Relaxed structures from a DFT study of a regular O atom near the interface of amorphous HfO2 on amorphous In3GaZn2O8

They can include metastable forms and reference structures, such as a clean host or a free molecule. Learned potentials proposed many of the starting structures, and made any amorphous part.

A reaction's end (Ga10HHf40In30O160Zn20, charge +1), relaxed in r2SCAN:
261
Lattice="11 0 0 0 11 0 0 0 26.6804" pbc="T T T"
O 7.906 0.958 0.028
H 5.325 8.735 0.213
In 1.777 9.218 0.228
O 4.351 5.556 0.251
O 5.063 10.843 0.56
Ga 0.886 4.1 0.722
O 3.565 8.234 0.692
O 10.522 5.392 0.895
In 9.63 1.874 0.959
Zn 5.128 1.761 1.071
O 0.46 7.768 1.091
O 7.443 9.607 1.448
O 7.011 5.391 1.507
O 8.921 7.363 1.624
Zn 6.989 7.547 1.622
In 9.681 9.41 1.785
O 0.598 2.645 1.919
O 0.757 10.184 1.887
In 1.859 0.968 2.022
O 1.977 5.064 1.96
In 3.717 6.454 2.019
In 4.706 9.559 2.208
Zn 7.245 0.365 2.287
O 3.601 2.163 2.365
Zn 5.977 4.102 2.448
In 8.928 5.276 2.359
Ga 0.787 6.471 2.403
O 9.254 0.405 2.474
O 6.428 2.256 2.502
O 9.141 3.202 2.758
O 5.362 7.641 2.769
O 3.075 10.499 3.097
O 2.2 7.379 3.218
Zn 3.055 3.809 3.268
O 4.636 5.023 3.433
O 5.794 10.764 3.588
O 10.564 5.935 3.666
In 1.514 9.227 3.748
Zn 4.287 0.996 3.869
O 10.284 9.098 3.894
Zn 7.761 2.427 3.974
In 0.014 3.403 3.989
O 0.706 1.284 4.251
O 7.933 5.634 4.255
In 9.958 0.139 4.529
In 5.766 6.574 4.672
In 9.255 7.379 4.677
O 1.891 3.954 4.765
O 7.283 8.12 4.775
O 8.018 0.691 4.95
In 6.658 9.941 5.359
O 3.518 1.407 5.522
O 9.805 3.652 5.638
O 7.055 3.099 5.676
O 3.85 6.911 5.681
O 1.844 9.242 5.79
Ga 8.098 4.65 5.866
In 1.551 1.189 6.235
In 2.621 5.259 6.224
O 4.744 9.716 6.323
O 6.332 5.52 6.365
O 10.685 0.051 6.519
O 9.874 7.96 6.559
Ga 3.369 8.458 6.555
Ga 4.263 0.418 6.914
Zn 5.503 3.586 6.885
In 7.637 1.436 6.978
Zn 0.314 9.171 6.998
O 7.487 10.355 7.22
O 5.579 1.57 7.422
O 3.834 4.242 7.51
O 8.832 5.317 7.451
O 1.015 5.549 7.456
In 10.586 3.99 7.676
O 2.726 0.294 7.885
O 0.867 2.276 7.925
Ga 9.141 7.058 7.949
O 9.094 2.334 8.085
Zn 6.357 6.064 8.181
O 2.872 8.087 8.296
In 10.325 0.583 8.57
O 7.531 7.561 8.749
O 6.339 4.081 8.799
O 0.503 9.762 8.868
Zn 1.468 6.725 8.973
In 7.034 9.682 9.111
O 10.418 7.028 9.283
Zn 5.425 1.318 9.44
Zn 2.128 1.956 9.37
In 2.64 9.812 9.522
In 4.314 4.461 9.571
O 4.976 10.384 9.589
O 7.297 1.201 9.697
O 9.062 10.034 9.737
In 8.024 3.365 9.755
O 10.054 4.25 9.801
O 5.274 6.426 9.824
O 3.988 2.443 9.889
O 2.643 5.647 10.234
Ga 10.515 8.8 10.265
O 10.443 1.21 10.521
O 2.313 0.465 10.74
O 1.336 8.013 10.719
Ga 9.805 5.915 10.783
In 7.006 7.065 11.012
In 3.748 7.214 11.072
O 1.656 2.971 11.198
O 8.008 5.263 11.163
O 6.645 9.095 11.177
In 8.54 0.571 11.255
O 9.168 7.666 11.332
In 10.608 3.042 11.596
O 3.541 9.166 11.597
Ga 5.148 10.133 11.566
O 8.497 2.697 11.767
Zn 0.769 0.391 11.86
In 3.559 1.927 11.94
O 4.055 4.083 12.085
In 2.029 4.802 12.116
O 10.807 9.699 12.084
O 5.434 0.896 12.225
O 10.868 5.249 12.186
O 5.372 6.778 12.531
In 1.34 8.35 12.798
Zn 8.057 4.221 12.899
O 8.07 10.707 13.045
In 9.126 8.802 13.104
O 10.808 1.517 13.158
O 2.568 6.595 13.219
Ga 4.984 5.115 13.252
O 2.597 1 13.574
O 5.199 9.862 13.678
O 6.399 4.106 13.783
O 10.701 7.514 13.89
O 1.22 3.937 13.966
Zn 5.857 8.052 13.98
O 7.71 7.694 14.053
Hf 6.357 0.426 14.213
Zn 3.373 10.373 14.34
O 9.192 4.61 14.418
Hf 10.971 5.599 14.386
Zn 9.76 0.734 14.673
Hf 1.169 2.041 14.695
O 2.228 8.777 14.697
O 4.315 5.298 14.995
O 5.191 1.937 15.077
Hf 3.133 6.981 15.344
O 8.069 0.433 15.402
O 0.466 10.958 15.381
Zn 8.278 6.717 15.554
O 10.414 2.439 15.676
O 4.885 7.982 15.669
Hf 5.817 3.897 15.752
O 1.478 5.921 15.855
O 2.447 2.398 16.235
O 5.842 10.774 16.182
O 9.986 5.962 16.274
O 3.101 10.736 16.296
O 7.476 2.801 16.378
Hf 9.235 3.878 16.437
O 6.955 5.445 16.376
Hf 1.347 9.746 16.649
Hf 4.333 1.223 16.835
O 7.628 7.949 17.038
Hf 5.802 8.944 17.197
Hf 7.777 0.918 17.322
O 4.673 3.408 17.337
O 2.513 7.834 17.313
O 10.794 8.298 17.365
O 0.108 4.112 17.614
Hf 0.622 6.425 17.664
O 9.475 10.687 17.658
Hf 1.987 3.317 17.922
O 8.595 4.639 18.241
O 5.933 1.274 18.316
O 9.215 2.068 18.287
Hf 7.048 6.025 18.339
Hf 9.03 8.812 18.32
O 5.288 7.388 18.415
O 4.477 9.896 18.542
O 7.218 10.027 18.52
O 1.28 10.663 18.471
O 3.352 1.891 18.671
O 2.165 5.187 18.72
O 0.871 2.122 19.129
Hf 10.464 0.558 19.239
Hf 3.549 8.138 19.298
Hf 5.234 2.999 19.418
Hf 10.02 3.672 19.449
O 5.956 4.829 19.36
O 10.645 5.872 19.516
O 8.315 7.194 19.485
O 1.436 7.716 19.726
Hf 2.502 0.638 20.048
O 9.995 9.485 19.994
Hf 5.911 10.697 20.046
O 6.807 2.443 20.513
Hf 1.497 5.782 20.63
O 3.594 6.599 20.63
O 4.511 1.021 20.724
O 2.722 9.674 20.713
O 9.816 1.936 20.752
O 8.723 4.497 20.786
O 0.645 0.171 20.999
O 0.498 3.985 21.027
O 5.125 9.059 20.962
O 4.247 3.674 21.104
Hf 9.259 6.368 21.126
Hf 0.686 9.077 21.18
O 7.359 10.713 21.381
O 2.303 1.906 21.676
O 0.059 6.995 21.885
Hf 7.451 3.482 22.005
Hf 0.352 2.135 22.056
Hf 4.371 5.466 22.137
O 8.024 7.665 22.094
O 6.389 5.226 22.336
O 2.241 5.663 22.524
Hf 4.13 2.126 22.611
Hf 3.897 9.122 22.568
Hf 8.189 9.59 22.691
O 1.942 8.572 22.814
O 10.199 9.444 22.806
O 4.147 0.019 23.122
O 8.817 5.4 23.133
O 6.122 2.39 23.265
O 4.772 7.312 23.277
O 8.754 2.651 23.404
O 3.992 4.058 23.582
O 0.628 0.673 23.731
O 0.396 3.231 23.797
Hf 7.241 6.624 23.752
Hf 1.273 6.883 23.781
O 7.244 8.681 24.272
O 8.577 10.947 24.338
Hf 9.714 4.178 24.55
O 3.234 1.862 24.558
Hf 10.499 10.28 24.695
Hf 7.35 1.858 24.829
O 10.863 5.921 24.885
O 3.798 9.157 24.856
O 6.113 0.188 24.951
O 5.768 5.71 24.952
O 2.687 6.34 25.062
O 0.576 8.514 25.226
Hf 4.124 0.099 25.253
Hf 1.179 1.898 25.274
Hf 4.387 7.214 25.44
O 8.33 6.397 25.536
Hf 4.014 4.047 25.556
O 8.086 3.585 25.674
Hf 7.361 9.957 26.045
O 5.442 2.77 26.123
O 10.848 0.594 26.22
O 10.648 3.139 26.197
O 9.324 9.171 26.235
O 2.233 3.474 26.291
Zn 6.973 5.022 26.331
Hf 10.05 7.125 26.357
O 2.405 0.293 26.505
O 6.047 8.211 26.502

A reaction's end (Ga10HHf40In30O160Zn20, charge +1), relaxed in r2SCAN:
261
Lattice="11 0 0 0 11 0 0 0 26.6804" pbc="T T T"
In 1.71 9.257 0.234
O 4.383 5.732 0.333
O 5.132 10.949 0.496
Ga 0.833 4.084 0.741
O 3.434 8.235 0.705
In 9.613 1.821 0.936
O 10.512 5.412 0.911
Zn 5.139 1.82 1.085
O 0.33 7.827 1.149
Zn 6.788 7.056 1.21
O 7.022 5.124 1.397
O 8.742 7.331 1.562
O 7.491 9.702 1.608
In 9.744 9.375 1.771
O 0.597 2.621 1.922
In 4.753 9.488 1.947
O 0.756 10.224 1.902
In 1.9 0.977 1.992
O 1.935 5.066 1.97
In 3.646 6.487 2.101
H 7.237 8.989 2.213
In 8.891 5.267 2.348
O 3.61 2.161 2.407
Ga 0.725 6.469 2.4
O 9.282 0.388 2.468
Zn 7.279 0.461 2.518
Zn 5.9 4.071 2.519
O 6.422 2.245 2.579
O 9.156 3.196 2.747
O 5.417 7.593 2.679
O 3.128 10.433 2.963
Zn 3.026 3.789 3.286
O 2.115 7.364 3.262
O 4.593 5.032 3.473
O 5.767 10.643 3.541
O 10.5 5.948 3.662
In 1.545 9.263 3.731
Zn 4.272 0.869 3.845
O 10.283 9.092 3.883
Zn 7.808 2.533 4.02
In 0.007 3.369 3.988
O 7.872 5.618 4.228
O 0.702 1.266 4.264
In 9.947 0.127 4.527
In 5.774 6.604 4.637
In 9.239 7.384 4.67
O 7.291 8.149 4.724
O 1.862 3.963 4.775
O 7.988 0.705 4.902
In 6.625 9.939 5.361
O 3.505 1.343 5.491
O 9.765 3.649 5.614
O 3.836 6.937 5.643
O 7.038 3.123 5.706
O 1.845 9.306 5.778
Ga 8.069 4.686 5.875
In 1.543 1.147 6.238
In 2.614 5.281 6.211
O 6.327 5.575 6.362
O 4.745 9.712 6.355
O 10.65 0.042 6.519
Ga 3.354 8.471 6.54
O 9.866 7.96 6.553
Ga 4.255 0.421 6.921
Zn 5.492 3.603 6.896
In 7.623 1.44 6.967
Zn 0.307 9.17 6.991
O 7.483 10.363 7.204
O 5.566 1.579 7.42
O 8.838 5.324 7.445
O 1.006 5.545 7.448
O 3.83 4.275 7.506
In 10.579 3.982 7.659
O 2.723 0.299 7.9
O 0.855 2.265 7.913
Ga 9.138 7.063 7.951
O 9.082 2.336 8.075
Zn 6.326 6.091 8.183
O 2.84 8.089 8.268
In 10.31 0.584 8.569
O 7.527 7.57 8.746
O 6.332 4.099 8.795
O 0.493 9.766 8.86
Zn 1.464 6.72 8.969
In 7.028 9.688 9.105
O 10.417 7.03 9.283
Zn 5.419 1.319 9.441
Zn 2.121 1.947 9.362
In 2.631 9.797 9.528
In 4.306 4.469 9.575
O 4.977 10.384 9.587
O 7.292 1.207 9.691
O 9.053 10.036 9.733
In 8.017 3.372 9.75
O 10.048 4.249 9.793
O 5.263 6.439 9.834
O 3.981 2.448 9.88
O 2.635 5.653 10.236
Ga 10.511 8.803 10.262
O 10.434 1.209 10.52
O 2.309 0.461 10.737
O 1.339 8.029 10.712
Ga 9.802 5.913 10.781
In 7.005 7.069 11.012
In 3.745 7.203 11.114
O 1.652 2.968 11.193
O 8.003 5.264 11.163
O 6.649 9.1 11.177
In 8.529 0.573 11.255
O 9.166 7.665 11.332
In 10.603 3.04 11.591
O 3.545 9.167 11.597
Ga 5.151 10.133 11.568
O 8.491 2.7 11.763
Zn 0.765 0.391 11.855
In 3.558 1.924 11.933
O 4.057 4.086 12.08
In 2.026 4.796 12.115
O 10.802 9.7 12.081
O 5.434 0.897 12.224
O 10.865 5.245 12.183
O 5.388 6.773 12.543
In 1.338 8.354 12.796
Zn 8.052 4.219 12.902
O 8.07 10.709 13.047
In 9.126 8.802 13.104
O 10.812 1.517 13.156
O 2.584 6.601 13.196
Ga 4.985 5.109 13.259
O 2.603 0.998 13.571
O 5.206 9.862 13.681
O 6.397 4.1 13.795
O 10.706 7.511 13.883
O 1.227 3.939 13.966
Zn 5.866 8.053 13.991
O 7.719 7.701 14.07
Hf 6.36 0.428 14.22
Zn 3.378 10.372 14.339
O 9.193 4.604 14.417
Hf 10.97 5.597 14.387
Zn 9.771 0.727 14.676
Hf 1.178 2.04 14.691
O 2.235 8.774 14.691
O 4.312 5.298 14.997
O 5.194 1.935 15.091
Hf 3.139 6.989 15.35
O 8.076 0.441 15.403
O 0.476 10.952 15.385
Zn 8.282 6.714 15.567
O 10.426 2.436 15.669
O 4.894 7.981 15.679
Hf 5.813 3.9 15.766
O 1.485 5.925 15.847
O 2.457 2.383 16.233
O 5.854 10.77 16.187
O 9.994 5.958 16.27
O 3.113 10.724 16.296
O 7.476 2.808 16.382
Hf 9.246 3.869 16.434
O 6.944 5.453 16.386
Hf 1.358 9.744 16.661
Hf 4.336 1.213 16.845
O 7.637 7.946 17.053
Hf 5.811 8.942 17.207
Hf 7.784 0.921 17.324
O 4.657 3.416 17.349
O 2.517 7.83 17.312
O 10.803 8.294 17.377
O 0.133 4.117 17.603
Hf 0.641 6.423 17.666
O 9.48 10.684 17.663
Hf 2.015 3.319 17.917
O 8.616 4.647 18.229
O 5.937 1.28 18.319
O 9.239 2.08 18.252
Hf 9.041 8.81 18.332
Hf 7.066 6.023 18.352
O 5.299 7.389 18.431
O 4.487 9.902 18.543
O 7.225 10.031 18.529
O 1.292 10.668 18.477
O 3.359 1.886 18.68
O 2.184 5.185 18.733
O 0.89 2.134 19.128
Hf 10.482 0.561 19.229
Hf 3.577 8.143 19.332
Hf 5.231 3.002 19.433
Hf 10.044 3.675 19.434
O 5.974 4.823 19.367
O 10.671 5.869 19.518
O 8.339 7.19 19.497
O 1.462 7.713 19.744
O 10.007 9.48 20.004
Hf 5.911 10.71 20.044
Hf 2.503 0.659 20.079
O 6.818 2.433 20.504
Hf 1.517 5.774 20.646
O 4.516 1.04 20.732
O 9.821 1.934 20.708
O 3.61 6.602 20.668
O 2.721 9.689 20.734
O 8.72 4.499 20.753
O 5.114 9.058 20.941
O 0.639 0.176 21.008
O 0.485 3.985 21.047
O 4.269 3.69 21.135
Hf 9.288 6.348 21.137
Hf 0.698 9.068 21.191
O 7.357 10.685 21.388
O 2.296 1.915 21.712
O 0.092 6.971 21.901
Hf 7.48 3.474 21.987
Hf 0.316 2.133 22.07
O 8.017 7.61 22.102
Hf 4.39 5.486 22.195
O 6.402 5.196 22.385
O 2.257 5.63 22.548
Hf 4.139 2.146 22.637
Hf 3.907 9.126 22.574
Hf 8.197 9.525 22.658
O 1.956 8.555 22.833
O 10.211 9.394 22.801
O 4.177 0.026 23.114
O 8.842 5.364 23.11
O 6.186 2.353 23.262
O 8.897 2.596 23.266
O 4.8 7.355 23.294
O 4.035 4.053 23.625
O 0.599 0.66 23.733
O 0.442 3.235 23.816
Hf 7.244 6.58 23.793
Hf 1.337 6.859 23.82
O 7.247 8.658 24.28
O 8.608 10.907 24.253
O 3.204 1.835 24.549
Hf 9.74 4.175 24.523
Hf 7.53 1.685 24.66
Hf 10.498 10.244 24.686
O 6.134 0.166 24.89
O 10.906 5.903 24.906
O 3.748 9.197 24.867
O 5.758 5.774 25.01
O 2.796 6.305 25.074
Hf 4.127 0.121 25.243
O 0.555 8.493 25.248
Hf 1.183 1.883 25.271
O 8.085 3.459 25.508
O 8.354 6.29 25.516
Hf 3.862 4.299 25.591
Hf 4.475 7.371 25.566
Hf 7.247 9.889 26.056
O 10.856 0.549 26.213
O 10.61 3.115 26.207
O 9.257 9.165 26.249
O 5.281 3.085 26.328
O 2.171 3.509 26.282
Zn 6.731 4.571 26.255
Hf 9.987 7.099 26.347
O 2.414 0.312 26.519
O 7.917 0.904 26.642
O 6.034 8.308 26.618

A reaction's end (Ga10HHf40In30O160Zn20, charge +1), relaxed in HSE06:
261
Lattice="11 0 0 0 11 0 0 0 26.6804" pbc="T T T"
O 7.939 0.971 0.008
H 5.347 8.813 0.186
In 1.773 9.209 0.23
O 4.349 5.585 0.252
O 5.046 10.853 0.579
Ga 0.876 4.093 0.736
O 3.562 8.248 0.685
O 10.522 5.395 0.904
In 9.646 1.864 0.967
Zn 5.139 1.771 1.092
O 0.465 7.768 1.084
O 7.46 9.626 1.436
O 7.042 5.398 1.508
O 8.924 7.382 1.606
Zn 6.989 7.559 1.611
In 9.68 9.422 1.784
In 1.892 0.954 1.944
O 0.621 2.616 1.92
O 0.751 10.187 1.877
O 1.974 5.079 1.95
In 3.716 6.472 2.015
In 4.693 9.563 2.208
Zn 7.241 0.357 2.319
O 3.6 2.156 2.383
Zn 5.996 4.12 2.449
In 8.946 5.29 2.374
Ga 0.789 6.48 2.401
O 9.254 0.412 2.48
O 6.458 2.271 2.501
O 9.18 3.218 2.767
O 5.358 7.657 2.763
O 3.055 10.495 3.072
Zn 3.054 3.826 3.247
O 2.202 7.405 3.193
O 4.642 5.043 3.413
O 5.769 10.758 3.6
O 10.549 6.005 3.658
In 1.5 9.235 3.734
Zn 4.236 0.972 3.891
O 10.273 9.116 3.891
Zn 7.785 2.434 3.975
In 0.029 3.358 4.01
O 0.67 1.286 4.311
O 7.941 5.646 4.258
In 9.945 0.133 4.543
O 1.885 4.002 4.734
In 5.752 6.581 4.676
In 9.24 7.4 4.675
O 7.266 8.124 4.782
O 8.01 0.679 4.948
In 6.636 9.937 5.365
O 3.477 1.365 5.552
O 9.82 3.675 5.637
O 7.076 3.101 5.679
O 3.83 6.906 5.68
O 1.826 9.251 5.77
Ga 8.108 4.656 5.861
In 2.608 5.251 6.227
In 1.528 1.118 6.271
O 4.728 9.71 6.322
O 6.335 5.526 6.35
O 10.654 0.021 6.538
Ga 3.346 8.459 6.542
O 9.869 7.927 6.558
Ga 4.256 0.403 6.94
Zn 5.519 3.591 6.891
In 7.627 1.431 6.968
Zn 0.3 9.154 7
O 7.452 10.363 7.22
O 5.574 1.569 7.407
O 3.849 4.27 7.502
O 8.827 5.296 7.458
O 1.022 5.505 7.477
In 10.582 3.963 7.675
O 2.724 0.26 7.913
O 0.856 2.244 7.927
Ga 9.146 7.029 7.951
O 9.09 2.308 8.069
Zn 6.358 6.05 8.177
O 2.829 8.095 8.273
In 10.302 0.569 8.58
O 7.534 7.547 8.739
O 6.34 4.08 8.808
O 0.473 9.753 8.876
Zn 1.471 6.707 8.984
In 7.038 9.653 9.103
O 10.413 7.011 9.289
Zn 5.434 1.327 9.435
Zn 2.124 1.931 9.378
In 2.606 9.778 9.54
In 4.306 4.46 9.556
O 5.028 10.393 9.569
O 7.304 1.259 9.72
O 9.038 10.039 9.744
In 8.028 3.362 9.75
O 10.041 4.232 9.795
O 5.265 6.41 9.83
O 3.985 2.45 9.89
O 2.654 5.646 10.254
Ga 10.5 8.791 10.272
O 10.43 1.194 10.526
O 2.312 0.443 10.748
O 1.319 8.022 10.727
Ga 9.801 5.9 10.783
In 6.997 7.042 10.992
In 3.766 7.18 11.119
O 1.649 2.96 11.195
O 8.009 5.263 11.162
O 6.639 9.058 11.164
In 8.525 0.585 11.254
O 9.163 7.657 11.325
O 3.57 9.144 11.531
Ga 5.16 10.124 11.534
In 10.61 3.026 11.584
O 8.516 2.705 11.768
Zn 0.756 0.378 11.861
In 3.558 1.915 11.931
O 4.037 4.062 12.11
In 2.028 4.781 12.117
O 10.796 9.683 12.096
O 5.421 0.879 12.214
O 10.87 5.229 12.176
O 5.39 6.747 12.539
In 1.305 8.31 12.799
Zn 8.047 4.21 12.903
O 8.051 10.698 13.021
In 9.107 8.796 13.081
O 10.82 1.52 13.163
O 2.587 6.592 13.19
Ga 4.97 5.095 13.267
O 2.61 1.009 13.57
O 5.193 9.858 13.67
O 6.389 4.094 13.789
O 10.681 7.487 13.871
O 1.228 3.938 13.962
Zn 5.859 8.05 13.97
O 7.717 7.737 14.088
Hf 6.357 0.413 14.202
Zn 3.367 10.367 14.334
O 9.183 4.607 14.424
Hf 10.962 5.578 14.38
Zn 9.778 0.751 14.7
Hf 1.185 2.037 14.689
O 2.218 8.769 14.671
O 4.319 5.301 15.007
O 5.206 1.927 15.084
Hf 3.13 6.988 15.344
O 8.069 0.447 15.386
O 0.484 10.969 15.396
Zn 8.281 6.72 15.561
O 10.435 2.458 15.673
O 4.883 7.98 15.665
Hf 5.826 3.893 15.758
O 1.474 5.924 15.836
O 2.455 2.395 16.239
O 5.858 10.772 16.185
O 9.993 5.953 16.269
O 3.111 10.729 16.292
O 7.482 2.8 16.388
Hf 9.238 3.877 16.445
O 6.965 5.437 16.383
Hf 1.361 9.745 16.659
Hf 4.339 1.224 16.836
O 7.628 7.938 17.058
Hf 5.801 8.938 17.192
Hf 7.773 0.914 17.312
O 4.687 3.387 17.336
O 2.5 7.834 17.292
O 10.791 8.297 17.373
O 0.109 4.115 17.62
Hf 0.624 6.422 17.649
O 9.462 10.688 17.665
Hf 1.984 3.314 17.92
O 8.607 4.647 18.244
O 5.936 1.265 18.326
O 9.224 2.071 18.276
Hf 7.056 6.026 18.343
Hf 9.03 8.813 18.33
O 5.294 7.39 18.417
O 4.481 9.889 18.532
O 7.212 10.02 18.518
O 1.278 10.671 18.471
O 3.356 1.901 18.674
O 2.16 5.186 18.709
O 0.878 2.124 19.132
Hf 10.466 0.565 19.234
O 5.96 4.821 19.341
Hf 3.578 8.141 19.337
Hf 5.241 2.995 19.424
Hf 10.023 3.677 19.45
O 10.657 5.885 19.517
O 8.322 7.196 19.494
O 1.467 7.725 19.741
O 10.004 9.496 19.993
Hf 5.893 10.685 20.031
Hf 2.496 0.655 20.051
O 6.809 2.45 20.524
Hf 1.505 5.79 20.623
O 3.601 6.572 20.627
O 4.508 1.018 20.722
O 9.824 1.942 20.742
O 2.713 9.697 20.725
O 8.726 4.503 20.786
O 5.081 9.034 20.933
O 0.643 0.185 20.995
O 0.498 3.991 21.022
O 4.273 3.675 21.121
Hf 9.272 6.368 21.126
Hf 0.693 9.087 21.179
O 7.323 10.675 21.382
O 2.308 1.915 21.681
O 0.072 7.003 21.882
Hf 0.355 2.145 22.049
Hf 7.447 3.498 22.009
O 8.043 7.665 22.101
Hf 4.369 5.47 22.158
O 6.391 5.242 22.348
O 2.242 5.665 22.52
Hf 4.138 2.13 22.616
Hf 3.892 9.136 22.577
Hf 8.199 9.589 22.689
O 1.948 8.576 22.814
O 10.21 9.451 22.805
O 4.167 0.03 23.132
O 8.823 5.402 23.126
O 6.129 2.398 23.272
O 4.764 7.331 23.274
O 8.753 2.664 23.401
O 3.997 4.056 23.594
O 0.626 0.686 23.723
O 0.384 3.236 23.798
Hf 7.254 6.63 23.752
Hf 1.282 6.886 23.779
O 7.265 8.686 24.27
O 8.587 10.947 24.329
O 3.227 1.859 24.562
Hf 9.709 4.196 24.556
Hf 10.514 10.286 24.69
Hf 7.368 1.863 24.82
O 10.874 5.93 24.889
O 3.802 9.174 24.852
O 6.122 0.202 24.974
O 5.774 5.746 24.959
O 2.705 6.341 25.049
O 0.591 8.525 25.225
Hf 4.131 0.111 25.26
Hf 1.171 1.919 25.258
Hf 4.391 7.237 25.446
O 8.35 6.385 25.524
Hf 3.996 4.074 25.568
O 8.074 3.595 25.652
Hf 7.393 9.973 26.038
O 10.86 0.607 26.206
O 5.411 2.806 26.156
O 10.637 3.145 26.206
O 9.346 9.18 26.231
O 2.221 3.478 26.294
Zn 6.975 5.028 26.331
Hf 10.055 7.129 26.366
O 2.406 0.282 26.509
O 6.046 8.252 26.496
